Relaxed structures from a DFT study of a free-standing (112) film of 8 cation layers cut from tetragonal (P42/nmc) Hf0.5Zr0.5O2; indexed on a 3.6 × 3.6 × 5.2 Å cell, Hf and Zr in alternate planes, at +3% biaxial strain, bare

They can include metastable forms, forms that only their symmetry keeps from distorting, and reference structures, such as a clean host or a free molecule. Many lattices were held, and may come from another functional. Learned potentials proposed many of the starting structures, and made any amorphous part.

A bulk crystal (Hf0.5Zr0.5O2), relaxed in r2SCAN+rVV10 with the lattice of the film's plane held:
{"group": "C2", "cell": {"a": 5.044, "b": 5.214, "c": 5.208, "beta": 93.38}, "sites": [["Hf", "2b", 0, 0.0231, 0.5], ["O", "4c", 0.2431, 0.2437, 0.8059], ["O", "4c", 0.2445, 0.7517, 0.691], ["Zr", "2a", 0, 0.486, 0]]}

A film (8 Hf, 32 O and 8 Zr atoms), relaxed in r2SCAN+rVV10:
48
Lattice="5.2143 0 0 0 7.4607 0 0 0 27.5" pbc="T T F"
O 2.308 2.087 7.002
O 3.517 5.872 7.563
O 0.924 6.487 7.594
Zr 2.452 0.275 7.736
O 4.766 2.8 7.674
Hf 3.128 3.855 7.747
O 3.927 0.542 9.207
O 1.754 3.736 9.197
Zr 5.043 6.247 9.195
O 1.362 0.703 9.534
Hf 0.169 2.432 9.487
O 4.178 4.359 9.582
O 1.081 5.752 10.827
O 3.995 2.313 11.014
Zr 2.576 4.353 11.111
Hf 2.74 0.713 11.166
O 3.754 6.388 11.28
O 1.392 2.583 11.405
O 1.373 0.258 12.645
O 3.988 4.246 12.683
Hf 0.062 6.122 12.771
Zr 5.144 2.575 12.922
O 3.926 0.879 13.052
O 1.382 4.55 13.065
O 1.318 2.272 14.449
O 3.989 6.063 14.437
Zr 2.537 0.577 14.579
Hf 2.669 4.491 14.73
O 1.381 6.368 14.817
O 3.981 2.895 14.856
O 3.999 0.57 16.096
O 1.147 4.225 16.221
Hf 0.133 2.44 16.335
Zr 5.182 6.261 16.39
O 1.388 0.84 16.487
O 3.689 4.86 16.674
O 1.57 6.255 17.919
Hf 2.775 0.721 18.015
O 3.97 2.449 17.968
O 1.321 2.611 18.295
Zr 2.436 4.367 18.307
O 4.358 6.875 18.304
O 2.156 0.352 19.827
Zr 5.06 2.877 19.765
Hf 0.519 6.757 19.754
O 3.531 4.126 19.908
O 0.911 4.741 19.938
O 4.913 1.065 20.498

A film (8 Hf, 32 O and 8 Zr atoms), relaxed in r2SCAN+rVV10:
48
Lattice="5.2143 0 0 0 7.4607 0 0 0 26.5" pbc="T T F"
O 3.502 5.887 7.02
O 1.726 2.221 7.082
O 0.927 6.522 7.1
O 4.294 2.67 7.181
Zr 2.407 0.323 7.346
Hf 2.875 4.014 7.402
O 3.884 0.399 8.745
O 1.299 4.227 8.686
Zr 5.046 6.143 8.711
Hf 0.245 2.43 8.766
O 1.332 0.62 9.111
O 3.891 4.347 9.129
O 4.332 2.135 10.47
O 0.846 5.903 10.507
Hf 2.801 0.803 10.687
Zr 2.387 4.566 10.709
O 1.6 2.646 10.778
O 3.568 6.364 10.901
O 1.408 0.423 12.174
O 3.706 4.039 12.226
Zr 5.201 2.591 12.349
Hf 5.213 6.376 12.372
O 4.015 0.825 12.58
O 1.142 4.574 12.601
O 1.407 2.329 13.922
O 3.75 6.04 13.901
Hf 2.606 4.238 14.13
Zr 2.593 0.562 14.153
O 4.015 2.731 14.327
O 1.1 6.575 14.276
O 0.959 4.25 15.601
O 4.206 0.508 15.724
Hf 0.192 2.351 15.815
Zr 4.993 6.048 15.794
O 1.723 1.019 16.03
O 3.452 4.711 15.996
O 3.937 2.534 17.39
O 1.283 6.269 17.373
Hf 2.851 0.724 17.735
O 1.275 2.754 17.757
Zr 2.437 4.47 17.791
O 3.906 6.388 17.816
Hf 0.267 6.602 19.1
Zr 5.012 2.831 19.155
O 1.687 0.483 19.321
O 4.333 0.933 19.42
O 3.529 4.091 19.402
O 0.891 4.727 19.48

A film (8 Hf, 32 O and 8 Zr atoms), relaxed in r2SCAN+rVV10:
48
Lattice="5.2143 0 0 0 7.4607 0 0 0 26.5" pbc="T T F"
O 0.862 1.97 7.001
O 4.338 5.76 7.002
O 3.521 2.634 7.287
O 1.717 6.334 7.304
Zr 2.369 0.818 7.377
Hf 2.861 4.546 7.43
O 3.961 0.442 8.693
O 1.246 4.132 8.656
Zr 0.1 6.161 8.742
Hf 5.11 2.409 8.762
O 1.315 0.762 9.147
O 3.905 4.485 9.142
O 3.576 2.264 10.416
O 1.626 5.99 10.457
Hf 2.788 0.362 10.657
O 0.881 2.77 10.698
Zr 2.432 4.088 10.676
O 4.306 6.483 10.725
O 1.259 0.464 12.162
O 3.949 4.195 12.202
Zr 5.028 2.425 12.378
Hf 0.223 6.149 12.362
O 3.778 0.814 12.533
O 1.417 4.499 12.581
O 4.027 6.117 13.917
O 1.172 2.342 13.965
Zr 2.421 0.73 14.122
Hf 2.83 4.469 14.134
O 3.868 2.692 14.336
O 1.345 6.421 14.295
O 3.491 0.386 15.801
Hf 0.183 2.794 15.841
O 1.701 4.133 15.772
Zr 5.041 6.527 15.822
O 4.237 4.627 16.043
O 0.973 0.892 16.08
O 3.925 2.392 17.351
O 1.299 6.132 17.355
Hf 2.505 0.746 17.736
O 1.357 2.714 17.804
Zr 2.71 4.454 17.756
O 3.855 6.484 17.843
Zr 4.979 2.337 19.12
Hf 0.256 6.071 19.068
O 0.917 0.522 19.21
O 4.327 4.282 19.194
O 3.472 1.186 19.499
O 1.734 4.857 19.495

A film (8 Hf, 32 O and 8 Zr atoms), relaxed in r2SCAN+rVV10:
48
Lattice="5.2143 0 0 0 7.4607 0 0 0 26.9" pbc="T T F"
O 1.1 1.484 7.03
O 4.004 5.945 7.024
O 1.544 6.102 7.266
Zr 2.658 0.369 7.485
Hf 2.796 4.375 7.507
O 3.655 2.471 7.551
O 0.959 3.936 8.326
Hf 0.168 2.098 8.74
Zr 0.135 6 8.725
O 4.087 0.278 9.041
O 1.488 0.382 9.224
O 3.593 4.757 9.231
O 4.09 2.405 10.521
O 0.925 5.424 10.576
O 1.502 2.572 10.722
Hf 2.802 0.712 10.867
Zr 2.733 4.272 11.038
O 3.545 6.334 11.395
O 0.937 0.379 11.917
Zr 0.151 2.399 12.337
Hf 0.166 6.025 12.444
O 4.08 4.124 12.631
O 3.547 1.279 12.738
O 1.461 4.306 12.789
O 4.067 6.312 14.112
O 0.939 1.88 14.163
O 1.471 6.495 14.271
Hf 2.773 4.594 14.458
Zr 2.758 0.759 14.563
O 3.542 2.779 14.986
O 0.937 4.285 15.508
Zr 0.123 6.348 15.863
Hf 0.194 2.447 16.034
O 4.107 0.587 16.179
O 3.531 5.195 16.326
O 1.481 0.753 16.38
O 4.092 2.775 17.677
O 0.984 5.863 17.671
O 1.477 2.881 17.86
Hf 2.772 1.061 18.162
Zr 2.739 4.62 18.177
O 3.563 6.684 18.576
O 1.047 0.688 19.352
Zr 0.047 2.789 19.416
Hf 0.186 6.245 19.395
O 4.148 4.518 19.635
O 3.704 1.674 19.873
O 1.394 4.674 19.876
